Relaxed structures from a DFT study of the aqueous half-reaction [CrO2Cl2(OH)]⁻ + H2O + 3 H⁺ + 3 e⁻ ⇌ [CrCl2(OH)2(H2O)2]⁻

They can include metastable forms and fragments. Learned potentials proposed many of the starting structures.

A dissolved species (2 Cl, 1 Cr, 6 H and 4 O atoms, charge -1, quartet), relaxed in B3LYP-D4 in a continuum of water:
13
pbc="F F F"
Cr -0.425 0.047 -0.177
Cl -0.381 2.4 0.304
Cl 0.086 -2.27 -0.516
O 0.252 -0.227 1.84
O -2.186 -0.247 0.477
O -0.956 0.308 -1.986
O 1.654 0.353 -0.702
H 0.899 -0.944 1.95
H -2.832 -0.111 -0.231
H -1.056 -0.549 -2.427
H 2.216 -0.42 -0.526
H 0.665 0.565 2.223
H 2.064 1.097 -0.23

A dissolved species (2 Cl, 1 Cr, 4 H and 3 O atoms, charge -1, quartet), relaxed in B3LYP-D4 in a continuum of water:
10
pbc="F F F"
Cr -0.206 0.203 0.385
Cl -1.586 -1.367 1.494
Cl 0.556 1.9 -1.055
O 1.387 -0.765 0.454
O -0.239 1.36 1.853
O -0.887 -0.78 -1.391
H -1.085 -1.724 -1.272
H 2.108 -0.285 0.016
H 0.254 2.178 1.68
H -0.301 -0.719 -2.163

A dissolved species (2 Cl, 1 Cr, 6 H and 4 O atoms, charge -1, quartet), relaxed in B3LYP-D4 in a continuum of water:
13
pbc="F F F"
Cr 0.344 0.065 0.346
Cl 1.47 -2.097 0.262
Cl -0.142 0.028 2.659
O 1.992 1.003 0.497
O 0.551 0.054 -1.77
O -1.428 -1.11 -0.018
O -0.727 1.626 0.076
H 1.819 1.951 0.602
H -1.026 1.986 0.923
H -2.203 -0.804 0.481
H -0.301 0.12 -2.234
H -1.294 -2.037 0.243
H 0.944 -0.785 -2.066

A dissolved species (2 Cl, 1 Cr, 6 H and 4 O atoms, charge -1, quartet), relaxed in B3LYP-D4 in a continuum of water:
13
pbc="F F F"
Cr 0.065 0.165 0.18
Cl -1.958 1.381 0.795
Cl 1.429 1.466 1.714
O -0.484 -1.17 1.682
O -0.939 -0.781 -1.152
O 1.568 -0.939 -0.247
O 0.574 1.596 -1.24
H -1.384 -0.969 1.993
H -0.509 -2.094 1.38
H -1.847 -0.445 -1.159
H 1.303 -1.566 -0.937
H 0.868 1.211 -2.083
H 1.315 2.144 -0.925

A dissolved species (2 Cl, 1 Cr, 6 H and 4 O atoms, charge -1, quartet), relaxed in B3LYP-D4 in a continuum of water:
13
pbc="F F F"
Cr 0.229 0.485 0.227
Cl 1.485 -1.149 1.486
Cl -1.316 1.51 -1.317
O -1.435 -0.777 0.703
O 1.706 1.603 -0.199
O -0.183 1.601 1.711
O 0.697 -0.78 -1.436
H -1.179 -1.689 0.919
H -2.097 -0.836 -0.006
H 2.102 1.341 -1.043
H -0.923 1.236 2.218
H -0.019 -0.859 -2.087
H 0.933 -1.686 -1.174

A dissolved species (2 Cl, 1 Cr, 4 H and 3 O atoms, charge -1, quartet), relaxed in B3LYP-D4 in a continuum of water:
10
pbc="F F F"
Cr 0.089 0.027 -0.447
Cl 0.393 -0.322 -2.733
Cl 0.345 2.395 -0.575
O 0.566 -1.747 -0.041
O -1.773 0.025 -0.341
O 0.347 0.299 1.629
H 0.559 -2.334 -0.812
H -2.142 0.877 -0.62
H 0.899 -0.38 2.053
H 0.717 1.16 1.887

A dissolved species with 12 outer waters (2 Cl, 1 Cr, 30 H and 16 O atoms, charge -1, quartet), relaxed in B3LYP-D4 in a continuum of water:
49
pbc="F F F"
Cr -0.243 -0.255 1.038
Cl -0.846 2.066 1.044
Cl 0.36 -2.57 1.007
O 0.333 -0.052 3.016
O -2.032 -0.746 1.619
O -0.659 -0.315 -0.853
O 1.736 0.201 0.535
H 0.324 -0.845 3.617
H -2.525 0.05 1.867
H -0.52 -1.208 -1.202
H 2.391 -0.355 1.025
H 1.165 0.456 3.191
H 1.992 1.141 0.7
O 3.267 -1.64 1.845
H 2.464 -2.198 1.77
H 3.34 -1.445 2.792
O 0.101 -2.189 4.634
H -0.02 -1.92 5.557
H -0.811 -2.406 4.303
O 1.4 -0.292 -4.559
H 1.979 0.151 -5.198
H 0.526 -0.376 -5.017
O 2.204 2.861 0.987
H 1.232 2.951 1.071
H 2.379 3.029 0.024
O 2.546 1.488 3.464
H 2.618 2 2.632
H 3.36 0.963 3.501
O -2.021 1.464 -3.837
H -1.145 1.577 -3.398
H -2.567 1.031 -3.141
O -3.137 0.337 -1.561
H -2.203 0.137 -1.26
H -3.628 -0.44 -1.228
O -1.154 -0.462 -5.564
H -1.548 0.244 -4.987
H -1.276 -0.145 -6.472
O -2.346 -2.547 3.533
H -2.224 -1.878 2.792
H -2.431 -3.403 3.087
O 0.485 1.399 -2.542
H 0.114 0.767 -1.857
H 0.886 0.815 -3.227
O -3.709 -2.02 -0.044
H -4.504 -2.193 0.481
H -3.078 -1.566 0.586
O 2.43 3.112 -1.709
H 1.734 2.467 -2.008
H 3.264 2.759 -2.055

A dissolved species with 12 outer waters (2 Cl, 1 Cr, 30 H and 16 O atoms, charge -1, quartet), relaxed in B3LYP-D4 in a continuum of water:
49
pbc="F F F"
Cr -0.025 0.287 0.059
Cl 0.026 2.506 0.912
Cl 0.044 -2.022 -0.669
O 0.678 -0.419 1.909
O -1.851 0.053 0.668
O -0.526 0.861 -1.718
O 1.962 0.574 -0.494
H 1.643 -0.645 1.938
H -2.204 -0.786 0.337
H -1.172 0.24 -2.111
H 2.475 -0.265 -0.601
H 0.496 0.144 2.709
H 2.47 1.106 0.168
O 1.372 0.692 -3.579
H 0.678 0.75 -2.854
H 0.87 0.561 -4.397
O -3.644 1.789 -0.282
H -3.145 2.329 -0.934
H -2.947 1.188 0.11
O -2.299 -1.145 -2.816
H -1.837 -1.714 -2.175
H -3.158 -0.907 -2.391
O 3.198 1.848 1.589
H 2.316 2.134 1.889
H 3.328 0.959 1.978
O -0.795 -2.594 2.971
H -0.227 -1.924 2.528
H -0.287 -2.868 3.749
O 3.459 -1.057 -3.363
H 2.703 -0.417 -3.437
H 4.251 -0.539 -3.57
O -0.078 0.883 4.153
H -0.993 0.554 3.954
H 0.203 0.379 4.932
O -1.924 3.074 -2.106
H -2.226 2.996 -3.022
H -1.337 2.27 -1.959
O -2.409 -0.224 3.27
H -2.062 -1.133 3.377
H -2.226 -0.048 2.302
O 3.242 -1.834 -0.773
H 3.433 -1.617 -1.724
H 2.369 -2.271 -0.793
O -4.674 -0.306 -1.678
H -4.376 0.514 -1.199
H -5.293 0.004 -2.356
O 3.335 -0.977 1.926
H 3.497 -1.338 1.028
H 3.665 -1.644 2.547
